Relaxed point defects in IrLa3O6 (R-3)

Each is one defect in a periodic cell, named by the atoms that it adds and removes. Nearby atoms may have rearranged, and its site needn't be the most stable one. Unless it was free, the lattice is the bulk crystal's, which may come from another functional.

One O vacancy (Ir6La18O35, charge +2), loosely relaxed in r2SCAN:
59
Lattice="5.1073 -8.8461 0 -5.1073 -8.8461 0 0 0 -10.2948" pbc="T T T"
Ir 5.1 -8.846 -10.288
O -1.217 -13.174 -9.702
O -0.575 -10.059 -9.604
O 1.87 -12.169 -9.536
O 0.672 -1.748 -9.357
O 3.256 -8.585 -9.312
O -3.964 -7.395 -9.295
La -0.927 -15.239 -8.691
La 0.877 -8.304 -8.702
La -2.504 -5.501 -8.687
La 1.564 -3.969 -8.749
Ir -0.007 -11.824 -8.564
La -2.607 -9.293 -8.456
La 3.505 -10.805 -8.388
O -1.159 -7.392 -7.813
O 1.892 -6.2 -7.817
O -0.687 -4.177 -7.835
O -1.88 -11.47 -7.625
O 0.495 -13.677 -7.488
O 1.221 -10.422 -7.48
Ir 0.014 -5.914 -6.879
O 3.895 -10.331 -6.065
O -3.221 -9.26 -6.12
O 0.699 -7.638 -5.893
O -1.859 -5.632 -5.941
O 1.184 -4.435 -5.948
La -2.391 -11.41 -5.349
La 1.646 -9.823 -5.262
La 0.955 -14.012 -5.24
La -1.609 -7.854 -5.04
La 2.391 -6.235 -4.96
La -0.848 -3.594 -4.998
Ir 0.075 -0.134 -4.965
O 1.879 -12.049 -4.367
O -0.654 -10.038 -4.4
O -1.154 -13.286 -4.34
O -4.07 -7.338 -4.268
O 3.435 -8.281 -4.211
O 0.706 -1.903 -4.205
Ir 0.023 -11.767 -3.421
O -1.306 -7.302 -2.767
O 1.745 -6.247 -2.808
O -0.625 -4.11 -2.713
O 0.711 -13.512 -2.456
O -1.832 -11.479 -2.475
O 1.2 -10.292 -2.5
La 2.617 -8.405 -1.833
La -3.513 -6.882 -1.841
La 0.893 -2.368 -1.827
La -1.624 -13.704 -1.669
Ir -0.038 -5.896 -1.72
La -0.867 -9.397 -1.581
La 2.497 -12.205 -1.526
O 3.943 -10.279 -0.991
O -3.26 -9.102 -0.961
O -0.715 -15.905 -0.9
O 0.637 -7.677 -0.697
O -1.879 -5.561 -0.667
O 1.23 -4.49 -0.724

One O vacancy (Ir6La18O35, charge +1, atomic moments summing to 0.8 μB), loosely relaxed in r2SCAN:
59
Lattice="5.1073 -8.8461 0 -5.1073 -8.8461 0 0 0 -10.2948" pbc="T T T"
O -1.219 -13.208 -9.67
O -0.581 -10.061 -9.604
O 1.862 -12.176 -9.543
O 0.679 -1.751 -9.358
O 3.252 -8.582 -9.328
O -3.949 -7.387 -9.327
La 0.874 -8.295 -8.708
La -2.494 -5.494 -8.686
La 1.585 -3.968 -8.733
La -0.905 -15.279 -8.642
Ir -0.009 -11.825 -8.559
La -2.614 -9.289 -8.455
La 3.511 -10.8 -8.404
O -1.157 -7.384 -7.809
O 1.903 -6.202 -7.804
O -0.676 -4.173 -7.835
O -1.877 -11.464 -7.598
O 0.515 -13.682 -7.499
O 1.216 -10.402 -7.508
Ir 0.02 -5.909 -6.871
O -3.224 -9.23 -6.175
O 3.872 -10.309 -6.132
O 0.702 -7.631 -5.881
O -1.844 -5.618 -5.927
O 1.185 -4.437 -5.932
La -2.449 -11.374 -5.298
La 1.639 -9.828 -5.266
Ir 0.004 -17.65 -5.176
La 0.955 -14.037 -5.232
La -1.622 -7.85 -5.033
La 2.442 -6.262 -4.974
La -0.83 -3.538 -4.982
O -1.156 -13.278 -4.351
O 1.876 -12.051 -4.372
O -0.663 -10.038 -4.389
O 3.328 -8.343 -4.17
O -3.972 -7.314 -4.225
O 0.701 -1.928 -4.125
Ir 0.02 -11.775 -3.42
O -1.284 -7.314 -2.757
O 1.772 -6.242 -2.803
O -0.657 -4.132 -2.703
O 0.708 -13.521 -2.459
O -1.824 -11.495 -2.457
O 1.19 -10.304 -2.486
La 2.622 -8.414 -1.851
La -3.505 -6.894 -1.853
La 0.883 -2.382 -1.851
Ir -0.031 -5.906 -1.713
La -1.623 -13.718 -1.647
La -0.877 -9.408 -1.579
La 2.492 -12.211 -1.527
O 3.938 -10.29 -0.982
O -3.264 -9.113 -0.973
O -0.709 -15.914 -0.911
O 0.634 -7.687 -0.695
O -1.87 -5.567 -0.663
O 1.237 -4.505 -0.706
Ir 5.102 -8.849 -0.002

One La vacancy (Ir6La17O36, charge -3), loosely relaxed in r2SCAN:
59
Lattice="5.1073 -8.8461 0 -5.1073 -8.8461 0 0 0 -10.2948" pbc="T T T"
O -1.19 -12.864 -9.759
O 1.839 -12.076 -9.645
O -0.637 -9.882 -9.608
O 3.214 -8.663 -9.503
O -3.916 -7.398 -9.477
O 0.72 -1.763 -9.348
La 0.986 -8.165 -8.728
La -2.757 -5.46 -8.682
La 1.794 -4.027 -8.665
Ir 0.028 -11.642 -8.582
La 3.546 -10.781 -8.47
La -2.65 -9.189 -8.467
O -0.735 -4.191 -7.86
O -1.213 -7.313 -7.835
O 1.732 -6.152 -7.798
O 1.315 -10.264 -7.552
O -1.807 -11.338 -7.509
O 0.711 -13.21 -7.395
Ir -0.066 -5.884 -6.844
O 3.89 -10.298 -6.156
O -3.262 -9.197 -6.145
O -0.611 -15.945 -5.964
O 0.658 -7.66 -5.893
O -1.939 -5.634 -5.889
O 1.161 -4.4 -5.929
La 0.815 -14.198 -5.336
La -2.5 -11.372 -5.259
La 1.601 -9.879 -5.289
La 2.515 -6.348 -5.107
Ir 0.003 -0.027 -5.081
La -1.617 -7.836 -5.016
La -0.897 -3.56 -5.042
O -1.183 -13.264 -4.399
O 1.866 -12.085 -4.352
O -0.688 -10.064 -4.372
O 3.221 -8.568 -4.115
O -3.836 -7.492 -4.06
O 0.632 -1.878 -4.098
Ir -0.004 -11.822 -3.421
O 1.845 -6.276 -2.764
O -0.603 -4.157 -2.765
O -1.201 -7.342 -2.748
O 0.683 -13.561 -2.457
O -1.856 -11.569 -2.475
O 1.157 -10.367 -2.446
La 2.615 -8.46 -1.838
La -3.46 -6.923 -1.809
La 0.91 -2.439 -1.81
Ir 0.014 -5.917 -1.715
La 2.518 -12.245 -1.602
La -0.882 -9.463 -1.572
La -1.564 -13.817 -1.484
O -0.642 -16.051 -1.167
O 3.965 -10.394 -1.024
O -3.217 -9.176 -1.009
O 0.621 -7.679 -0.711
O -1.847 -5.516 -0.648
O 1.255 -4.543 -0.648
Ir 0.007 -0.029 -0.071

One La vacancy (Ir6La17O36, charge -2, atomic moments summing to 0.9 μB), loosely relaxed in r2SCAN:
59
Lattice="5.1073 -8.8461 0 -5.1073 -8.8461 0 0 0 -10.2948" pbc="T T T"
O -1.154 -12.827 -9.745
O 1.821 -12.092 -9.636
O -0.589 -9.941 -9.591
O 3.216 -8.656 -9.5
O -3.908 -7.396 -9.475
O 0.724 -1.763 -9.343
La 0.999 -8.145 -8.731
La -2.731 -5.482 -8.693
La 1.761 -4.024 -8.657
Ir 0.022 -11.67 -8.576
La 3.551 -10.775 -8.484
La -2.645 -9.189 -8.467
O -0.739 -4.187 -7.857
O -1.207 -7.315 -7.838
O 1.734 -6.144 -7.787
O 1.265 -10.295 -7.572
O -1.797 -11.351 -7.507
O 0.664 -13.174 -7.407
Ir -0.07 -5.882 -6.841
O 3.889 -10.272 -6.17
O -3.278 -9.197 -6.155
O -0.59 -15.964 -5.973
O 0.659 -7.659 -5.894
O -1.95 -5.626 -5.897
O 1.154 -4.398 -5.922
La 0.812 -14.205 -5.32
La 1.597 -9.874 -5.283
La -2.51 -11.368 -5.246
La 2.505 -6.342 -5.097
Ir -0.002 -0.021 -5.1
La -1.618 -7.836 -5.017
La -0.9 -3.549 -5.038
O -1.187 -13.266 -4.402
O 1.86 -12.088 -4.366
O -0.689 -10.065 -4.371
O 3.229 -8.566 -4.124
O -3.854 -7.511 -4.067
O 0.613 -1.827 -4.098
Ir -0.005 -11.825 -3.424
O -1.197 -7.337 -2.75
O 1.847 -6.275 -2.765
O -0.593 -4.156 -2.769
O 0.687 -13.567 -2.47
O -1.853 -11.572 -2.472
O 1.159 -10.372 -2.453
La 2.618 -8.461 -1.836
La -3.454 -6.928 -1.806
La 0.907 -2.437 -1.809
Ir 0.019 -5.915 -1.711
La 2.525 -12.249 -1.61
La -0.875 -9.458 -1.578
La -1.563 -13.827 -1.502
O -0.637 -16.052 -1.164
O 3.964 -10.395 -1.008
O -3.206 -9.18 -0.991
O 0.615 -7.679 -0.704
O -1.838 -5.516 -0.639
O 1.273 -4.546 -0.641
Ir 0.011 -0.027 -0.063

One interstitial La atom (Ir6La19O36, charge +3), loosely relaxed in r2SCAN:
61
Lattice="5.1073 -8.8461 0 -5.1073 -8.8461 0 0 0 -10.2948" pbc="T T T"
Ir 0.001 -0.001 -10.288
O -1.301 -12.975 -9.784
O 1.678 -12.331 -9.785
O -0.37 -10.076 -9.783
O 3.336 -8.572 -9.205
O -3.982 -7.447 -9.209
O 0.652 -1.673 -9.208
La -0.93 -14.884 -8.662
La 3.144 -11.054 -8.658
La -2.209 -9.447 -8.659
La 0.998 -8.165 -8.731
La -2.463 -5.627 -8.732
La 1.464 -3.902 -8.731
Ir 0.002 -11.795 -8.64
O -1.119 -7.43 -7.857
O 1.885 -6.101 -7.86
O -0.768 -4.164 -7.859
O 0.614 -13.54 -7.562
O -1.815 -11.454 -7.56
O 1.206 -10.391 -7.561
La -5.105 -8.845 -7.432
Ir 0 -5.898 -6.911
O -0.609 -15.892 -6.104
O 3.857 -10.278 -6.102
O -3.237 -9.217 -6.103
O 0.723 -7.624 -5.957
O -1.856 -5.657 -5.958
O 1.138 -4.41 -5.963
La 0.892 -14.145 -5.251
La 1.592 -9.845 -5.25
La -2.486 -11.395 -5.248
La -1.554 -7.824 -5.015
La 2.456 -6.276 -5.021
La -0.889 -3.586 -5.019
Ir -5.106 -8.846 -4.818
O -1.178 -13.264 -4.409
O 1.865 -12.081 -4.412
O -0.683 -10.039 -4.414
O 3.276 -8.467 -4.031
O -3.864 -7.445 -4.031
O 0.589 -1.775 -4.028
Ir 0.002 -11.794 -3.479
O -1.229 -7.288 -2.774
O 1.82 -6.269 -2.778
O -0.583 -4.139 -2.778
O 0.677 -13.565 -2.555
O -1.87 -11.492 -2.557
O 1.201 -10.325 -2.559
La 2.618 -8.418 -1.801
La -3.491 -6.905 -1.803
La 0.874 -2.368 -1.801
La -1.653 -13.711 -1.729
La 2.492 -12.27 -1.729
La -0.83 -9.404 -1.729
Ir 0.003 -5.898 -1.722
O -0.694 -15.9 -0.873
O 3.902 -10.342 -0.871
O -3.206 -9.14 -0.873
O 0.625 -7.649 -0.676
O -1.827 -5.563 -0.677
O 1.206 -4.479 -0.678

One interstitial Ir atom (Ir7La18O36, charge +3), loosely relaxed in r2SCAN:
61
Lattice="5.1073 -8.8461 0 -5.1073 -8.8461 0 0 0 -10.2948" pbc="T T T"
Ir 5.006 -8.844 -10.182
O 1.696 -12.288 -9.756
O -1.3 -13.05 -9.735
O -0.502 -10.044 -9.663
O 3.035 -8.556 -9.578
O -4.127 -7.59 -8.901
O 0.496 -1.516 -8.882
La 0.887 -8.169 -8.756
La -2.517 -5.534 -8.716
La 1.486 -3.879 -8.728
La -1.007 -15.078 -8.618
Ir -0.024 -11.805 -8.612
La 3.173 -10.89 -8.628
La -2.369 -9.347 -8.366
O 1.835 -6.079 -7.864
O -1.168 -7.345 -7.81
O -0.779 -4.152 -7.84
O 0.555 -13.587 -7.568
Ir 5.049 -8.83 -7.553
O -1.853 -11.495 -7.548
O 1.174 -10.385 -7.504
Ir -0.007 -5.872 -6.878
O -0.515 -16.093 -6.329
O 4.049 -10.134 -6.329
O -3.027 -9.225 -5.947
O 0.753 -7.607 -5.94
O -1.842 -5.608 -5.902
O 1.168 -4.42 -5.917
La 0.938 -14.146 -5.305
La 1.625 -9.821 -5.277
La -2.422 -11.407 -5.243
Ir -4.973 -8.858 -5.109
La -0.856 -3.525 -5.072
La 2.511 -6.295 -5.032
La -1.477 -7.797 -4.943
O -1.118 -13.309 -4.412
O 1.896 -12.075 -4.437
O -0.596 -10.057 -4.413
O 3.434 -8.499 -4.156
O -3.897 -7.468 -4.095
O 0.604 -1.704 -4.094
Ir 0.048 -11.812 -3.47
O 1.828 -6.267 -2.812
O -0.558 -4.125 -2.834
O -1.241 -7.344 -2.695
O -1.841 -11.52 -2.559
O 0.721 -13.585 -2.538
O 1.203 -10.344 -2.507
La -3.485 -6.941 -1.865
La 0.899 -2.369 -1.895
La 2.595 -8.42 -1.838
La -1.614 -13.723 -1.678
La 2.526 -12.283 -1.687
Ir -0.006 -5.898 -1.735
La -0.859 -9.474 -1.585
O -0.632 -15.943 -0.911
O 3.991 -10.339 -0.925
O -3.314 -9.147 -0.753
O 0.582 -7.654 -0.716
O -1.843 -5.59 -0.672
O 1.2 -4.441 -0.702

One interstitial Ir atom (Ir7La18O36, charge +2, atomic moments summing to 1 μB), loosely relaxed in r2SCAN:
61
Lattice="5.1073 -8.8461 0 -5.1073 -8.8461 0 0 0 -10.2948" pbc="T T T"
O -1.299 -13.068 -9.719
O 1.709 -12.279 -9.736
O -0.513 -10.044 -9.649
O 3.042 -8.564 -9.618
O -4.141 -7.594 -8.985
O 0.499 -1.502 -8.965
La 0.89 -8.182 -8.759
La -2.525 -5.528 -8.714
La 1.498 -3.878 -8.728
La -1.014 -15.132 -8.603
Ir -0.025 -11.808 -8.606
La 3.216 -10.862 -8.617
La -2.403 -9.321 -8.353
O 1.83 -6.085 -7.872
O -1.166 -7.34 -7.821
O -0.772 -4.148 -7.847
O 0.548 -13.605 -7.574
O -1.862 -11.482 -7.553
Ir 5.056 -8.831 -7.571
O 1.188 -10.384 -7.51
Ir -0.007 -5.871 -6.883
O -0.504 -16.105 -6.284
O 4.068 -10.129 -6.287
O -3.025 -9.219 -5.917
O 0.756 -7.607 -5.945
O -1.844 -5.607 -5.909
O 1.172 -4.421 -5.923
La 0.93 -14.156 -5.3
La 1.64 -9.825 -5.28
La -2.422 -11.396 -5.237
La -0.85 -3.515 -5.07
Ir -4.975 -8.856 -5.012
La 2.527 -6.302 -5.037
La -1.477 -7.795 -4.939
O -1.121 -13.307 -4.413
O 1.897 -12.077 -4.436
O -0.589 -10.053 -4.415
O 3.377 -8.489 -4.128
O -3.85 -7.412 -4.068
O 0.626 -1.773 -4.075
Ir 0.047 -11.81 -3.471
O 1.818 -6.259 -2.815
O -0.57 -4.135 -2.83
O -1.233 -7.346 -2.688
O -1.836 -11.512 -2.556
O 0.709 -13.578 -2.53
O 1.2 -10.352 -2.505
La 0.891 -2.36 -1.88
La 2.584 -8.424 -1.831
La -3.496 -6.938 -1.843
La -1.624 -13.718 -1.672
La 2.522 -12.287 -1.681
Ir -0.01 -5.897 -1.73
La -0.855 -9.473 -1.578
O 3.952 -10.383 -0.959
O -0.664 -15.9 -0.948
O -3.258 -9.152 -0.79
O 0.571 -7.651 -0.702
O -1.844 -5.588 -0.66
O 1.196 -4.439 -0.695
Ir 5.011 -8.848 -0.005

O in place of one La atom (Ir6La17O37, charge -3), loosely relaxed in r2SCAN:
60
Lattice="5.1073 -8.8461 0 -5.1073 -8.8461 0 0 0 -10.2948" pbc="T T T"
O 2.511 -6.115 -9.874
O -1.021 -12.569 -9.814
O 1.912 -12.092 -9.587
O -0.413 -9.881 -9.56
O 3.323 -8.762 -9.485
O -3.83 -7.422 -9.455
O 0.797 -1.764 -9.298
La 1.249 -7.901 -8.817
La 1.872 -4.263 -8.733
La -2.659 -5.519 -8.641
Ir 0.123 -11.606 -8.544
La 3.644 -10.812 -8.451
La -2.514 -9.259 -8.486
O -1.115 -7.322 -7.781
O -0.657 -4.242 -7.787
O -1.711 -11.373 -7.494
O 1.357 -10.257 -7.54
O 0.698 -13.15 -7.414
O 1.822 -6.165 -7.371
Ir -0.056 -5.906 -6.674
O -3.299 -9.225 -6.184
O 3.906 -10.24 -6.143
O -0.556 -15.986 -5.975
O -2.005 -5.647 -5.897
O 0.622 -7.656 -5.67
O 1.111 -4.42 -5.703
La 0.814 -14.204 -5.305
La -2.512 -11.411 -5.275
La 1.575 -9.852 -5.268
Ir 0.004 -0.021 -5.103
La -1.648 -7.881 -5.006
La 2.527 -6.348 -4.999
La -0.945 -3.543 -5.029
O -1.168 -13.264 -4.423
O 1.844 -12.093 -4.378
O -0.708 -10.096 -4.373
O 3.273 -8.583 -4.066
O -3.863 -7.534 -4.053
O 0.605 -1.801 -4.134
Ir -0.007 -11.847 -3.413
O -1.19 -7.357 -2.751
O -0.672 -4.181 -2.796
O 1.77 -6.271 -2.73
O -1.849 -11.613 -2.473
O 1.187 -10.377 -2.46
O 0.695 -13.578 -2.443
La 0.94 -2.397 -1.854
La 2.629 -8.438 -1.769
La -3.411 -6.922 -1.788
Ir -0.03 -5.901 -1.72
La 2.518 -12.234 -1.582
La -0.838 -9.523 -1.548
O -0.531 -16.152 -1.268
La -1.602 -13.918 -1.321
O 4.004 -10.391 -1.03
O -3.121 -9.191 -0.96
O 0.505 -7.679 -0.753
O 1.01 -4.38 -0.743
O -1.808 -5.515 -0.608
Ir -5.012 -8.913 -0.063

O in place of one La atom (Ir6La17O37, charge -5), loosely relaxed in r2SCAN:
60
Lattice="5.1073 -8.8461 0 -5.1073 -8.8461 0 0 0 -10.2948" pbc="T T T"
O -1.307 -12.573 -9.788
O 1.842 -11.812 -9.65
O -0.654 -9.766 -9.695
O 3.235 -8.653 -9.563
O -3.852 -7.523 -9.562
O 0.728 -1.814 -9.35
La -2.83 -5.408 -8.922
La 0.976 -8.097 -8.807
Ir -0.01 -11.448 -8.647
La 1.761 -3.984 -8.643
La 3.546 -10.724 -8.462
La -2.64 -9.193 -8.472
O -1.258 -7.254 -7.917
O -0.759 -4.146 -7.948
O 1.708 -6.131 -7.835
O 0.241 -14.319 -7.683
O 1.277 -10.124 -7.569
O 0.744 -12.827 -7.453
O -1.788 -11.279 -7.477
Ir -0.112 -5.832 -6.916
O -3.366 -9.183 -6.163
O 3.831 -10.312 -6.13
O -1.991 -5.521 -6.013
O 1.136 -4.367 -5.972
O -0.754 -16.062 -5.945
O 0.58 -7.613 -5.935
La 0.743 -14.299 -5.417
La -2.461 -11.332 -5.188
La 1.422 -9.93 -5.25
Ir 5.031 -8.911 -5.055
La -1.697 -7.736 -5.095
La 2.426 -6.368 -5.084
La -0.922 -3.55 -5.043
O -0.874 -9.749 -4.552
O -1.183 -13.41 -4.41
O 1.877 -12.246 -4.335
O 3.099 -8.667 -4.163
O 0.637 -1.912 -4.072
O -3.935 -7.419 -4.048
Ir 0.006 -12 -3.444
O -1.151 -7.348 -2.8
O 1.968 -6.327 -2.78
O -0.61 -4.227 -2.787
O -1.879 -11.646 -2.574
O 1.134 -10.43 -2.559
La 2.632 -8.53 -1.886
Ir 0.112 -5.968 -1.752
La 0.913 -2.608 -1.8
La -0.879 -9.544 -1.731
La -3.366 -7.018 -1.747
La 2.411 -12.319 -1.642
La -1.352 -13.823 -1.414
O -0.606 -16.203 -1.293
O 3.97 -10.491 -1.06
O -3.218 -9.326 -1.072
O 0.914 -13.89 -0.951
O 0.663 -7.745 -0.797
O -1.605 -5.597 -0.638
O 1.356 -4.666 -0.614
Ir 0.021 -0.131 -0.131

O in place of one La atom (Ir6La17O37, charge -4, atomic moments summing to 0.9 μB), loosely relaxed in r2SCAN:
60
Lattice="5.1073 -8.8461 0 -5.1073 -8.8461 0 0 0 -10.2948" pbc="T T T"
O 2.507 -6.131 -9.887
O -1.01 -12.592 -9.805
O 1.908 -12.075 -9.581
O -0.43 -9.883 -9.555
O 3.328 -8.76 -9.479
O -3.843 -7.411 -9.443
O 0.788 -1.756 -9.279
La 1.246 -7.916 -8.826
La 1.862 -4.262 -8.753
Ir 0.115 -11.601 -8.551
La -2.663 -5.508 -8.64
La -2.529 -9.251 -8.477
La 3.639 -10.793 -8.431
O -1.112 -7.325 -7.801
O -0.656 -4.241 -7.803
O -1.725 -11.381 -7.515
O 1.338 -10.24 -7.547
O 0.71 -13.135 -7.416
O 1.822 -6.166 -7.388
Ir -0.055 -5.909 -6.689
O -3.267 -9.229 -6.185
O 3.881 -10.279 -6.138
O -0.57 -15.936 -5.975
O -2.004 -5.656 -5.911
O 0.618 -7.657 -5.679
O 1.11 -4.423 -5.719
La 0.813 -14.221 -5.302
La -2.513 -11.419 -5.285
La 1.587 -9.852 -5.27
Ir 0.012 -0.034 -5.085
La -1.652 -7.88 -5
La 2.535 -6.356 -5.012
La -0.944 -3.558 -5.017
O -1.163 -13.263 -4.416
O 1.844 -12.09 -4.374
O -0.707 -10.1 -4.372
O 3.25 -8.579 -4.067
O 0.629 -1.878 -4.143
O -3.84 -7.494 -4.045
Ir -0.002 -11.846 -3.409
O -0.678 -4.158 -2.779
O -1.201 -7.39 -2.744
O 1.803 -6.285 -2.735
O -1.844 -11.616 -2.467
O 1.189 -10.378 -2.45
O 0.695 -13.574 -2.431
La 0.942 -2.383 -1.86
La 2.623 -8.428 -1.769
La -3.396 -6.917 -1.789
Ir -0.025 -5.902 -1.712
La 2.527 -12.233 -1.569
La -0.838 -9.524 -1.549
O -0.526 -16.149 -1.273
La -1.619 -13.915 -1.337
O 4.007 -10.386 -1.031
O -3.115 -9.181 -0.951
O 0.509 -7.712 -0.759
O 1.032 -4.344 -0.742
O -1.833 -5.498 -0.587
Ir -5.011 -8.909 -0.061

O in place of one Ir atom (Ir5La18O37, charge -3), loosely relaxed in r2SCAN:
60
Lattice="5.1073 -8.8461 0 -5.1073 -8.8461 0 0 0 -10.2948" pbc="T T T"
O -1.208 -13.302 -9.585
O 1.868 -12.13 -9.576
O -0.648 -10.055 -9.606
O 0.797 -1.966 -9.259
O 3.048 -8.571 -9.184
O -3.834 -7.233 -9.118
La 3.607 -10.705 -8.594
La -2.755 -9.256 -8.589
La 0.813 -8.313 -8.638
La -2.507 -5.407 -8.58
La 1.691 -4.024 -8.633
La -0.844 -15.469 -8.471
Ir -0.004 -11.823 -8.546
O -1.202 -7.349 -7.713
O 1.853 -6.248 -7.714
O -0.62 -4.156 -7.724
O -1.816 -11.448 -7.491
O 1.225 -10.429 -7.527
O 0.566 -13.557 -7.441
Ir 0.013 -5.916 -6.767
O -0.61 -15.953 -6.155
O 3.904 -10.281 -6.21
O -3.287 -9.236 -6.202
O 0.684 -7.689 -5.834
O -1.857 -5.604 -5.821
O 1.207 -4.464 -5.813
La 1.62 -9.905 -5.287
La 0.864 -14.218 -5.193
La -2.509 -11.366 -5.241
Ir 0.001 -0.033 -5.129
La -1.638 -7.877 -5.031
La -0.849 -3.506 -4.992
La 2.505 -6.399 -4.943
O -1.196 -13.274 -4.368
O 1.865 -12.122 -4.391
O -0.679 -10.051 -4.391
O 3.212 -8.603 -4.131
O -3.814 -7.48 -4.109
O 0.617 -1.772 -4.046
Ir 0.008 -11.808 -3.44
O -1.237 -7.304 -2.737
O 1.75 -6.279 -2.74
O -0.582 -4.146 -2.733
O 0.663 -13.536 -2.468
O -1.842 -11.495 -2.478
O 1.218 -10.383 -2.494
O -0.709 -15.93 -2.295
La 2.688 -8.555 -1.697
La -3.481 -7.017 -1.699
Ir -0.012 -5.908 -1.679
La -1.683 -13.718 -1.638
La 2.505 -12.33 -1.581
La -0.809 -9.431 -1.608
La 0.842 -2.24 -1.638
O 3.822 -10.492 -1.003
O -3.031 -9.137 -0.997
O -0.736 -15.804 -0.794
O 0.647 -7.69 -0.654
O 1.217 -4.454 -0.661
O -1.854 -5.581 -0.587

O in place of one Ir atom (Ir5La18O37, charge -5), loosely relaxed in r2SCAN:
60
Lattice="5.1073 -8.8461 0 -5.1073 -8.8461 0 0 0 -10.2948" pbc="T T T"
O -1.274 -13.136 -9.582
O 1.786 -12.216 -9.584
O -0.544 -10.02 -9.587
O 3.057 -8.574 -9.22
O -3.872 -7.218 -9.207
O 0.78 -1.889 -9.219
La -0.883 -15.397 -8.618
La 3.549 -10.743 -8.62
La -2.695 -9.228 -8.618
La 0.832 -8.288 -8.618
La -2.513 -5.432 -8.625
La 1.645 -3.958 -8.617
Ir -0.009 -11.789 -8.53
O -1.205 -7.335 -7.726
O 1.835 -6.207 -7.73
O -0.662 -4.14 -7.733
O 0.541 -13.571 -7.489
O -1.831 -11.368 -7.488
O 1.264 -10.419 -7.491
Ir -0.01 -5.893 -6.786
O -0.639 -15.922 -6.214
O 3.891 -10.272 -6.213
O -3.266 -9.175 -6.21
O 0.666 -7.661 -5.844
O -1.879 -5.589 -5.847
O 1.189 -4.425 -5.849
La 0.826 -14.19 -5.243
La -2.508 -11.312 -5.239
La 1.654 -9.866 -5.243
Ir 5.1 -8.842 -5.182
La -1.662 -7.824 -4.995
La 2.499 -6.361 -4.995
La -0.853 -3.492 -4.994
O -1.237 -13.235 -4.406
O 1.862 -12.131 -4.406
O -0.645 -10.002 -4.409
O 3.231 -8.497 -4.17
O -3.883 -7.396 -4.157
O 0.627 -1.783 -4.162
Ir -0.007 -11.788 -3.462
O -1.238 -7.26 -2.77
O 1.799 -6.282 -2.764
O -0.575 -4.141 -2.768
O 0.549 -13.573 -2.507
O -1.83 -11.378 -2.51
O 1.258 -10.414 -2.508
O 5.092 -8.841 -2.085
Ir -0.007 -5.893 -1.669
La -1.814 -13.617 -1.613
La 2.48 -12.435 -1.615
La -0.694 -9.313 -1.614
La 2.96 -8.525 -1.613
La -3.784 -7.143 -1.627
La 0.784 -1.997 -1.608
O -0.928 -15.532 -0.781
O 3.695 -10.715 -0.772
O -2.797 -9.113 -0.791
O 0.657 -7.6 -0.572
O -1.821 -5.616 -0.578
O 1.137 -4.458 -0.574

La in place of one O atom (Ir6La19O35, charge +1), loosely relaxed in r2SCAN:
60
Lattice="5.1073 -8.8461 0 -5.1073 -8.8461 0 0 0 -10.2948" pbc="T T T"
Ir 5.057 -8.843 -10.145
O -1.275 -13.067 -9.793
O -0.445 -10.093 -9.773
O 1.737 -12.296 -9.638
O 0.613 -1.731 -9.216
O 3.329 -8.566 -9.014
O -4.096 -7.479 -8.997
La -1.015 -15.094 -8.777
La 0.923 -8.249 -8.819
La -2.587 -5.587 -8.712
La 1.507 -3.912 -8.684
Ir -0.05 -11.823 -8.634
La -2.431 -9.354 -8.646
La 3.336 -10.94 -8.541
O -0.769 -4.218 -7.997
O -1.124 -7.365 -7.948
O 1.862 -6.167 -7.833
O -1.862 -11.483 -7.621
O 1.141 -10.38 -7.597
O 0.408 -13.65 -7.515
Ir -0.044 -5.876 -6.965
O -3.07 -9.196 -6.445
O 3.752 -10.491 -6.228
O 1.072 -4.324 -6.058
La 4.941 -8.572 -6.049
O 0.612 -7.584 -5.953
O -1.915 -5.578 -6.041
La 1.499 -9.822 -5.363
La 0.904 -13.864 -5.273
La -2.451 -11.306 -5.322
La -1.669 -7.782 -5.074
La 2.203 -6.129 -4.971
La -0.886 -3.613 -4.914
O 3.036 -8.236 -4.467
O -1.231 -13.214 -4.363
O -0.682 -9.994 -4.382
O 1.867 -11.992 -4.347
O -4.026 -7.09 -4.319
O 0.742 -2.274 -3.927
Ir -4.162 -9.118 -3.83
Ir -0.009 -11.736 -3.424
O -1.282 -7.218 -2.822
O 1.727 -6.197 -2.791
O -0.757 -4.173 -2.619
O 0.642 -13.506 -2.492
O 1.193 -10.275 -2.526
O -1.807 -11.459 -2.404
La 2.73 -8.447 -2.066
La -3.579 -6.931 -1.915
La -1.688 -13.682 -1.709
La -0.89 -9.328 -1.709
Ir -0.058 -5.921 -1.687
La 2.413 -12.239 -1.562
La 0.837 -2.374 -1.644
O 3.84 -10.276 -0.85
O -0.75 -15.908 -0.834
O -3.251 -9.073 -0.77
O 0.765 -7.722 -0.807
O -1.934 -5.667 -0.659
O 1.196 -4.542 -0.631
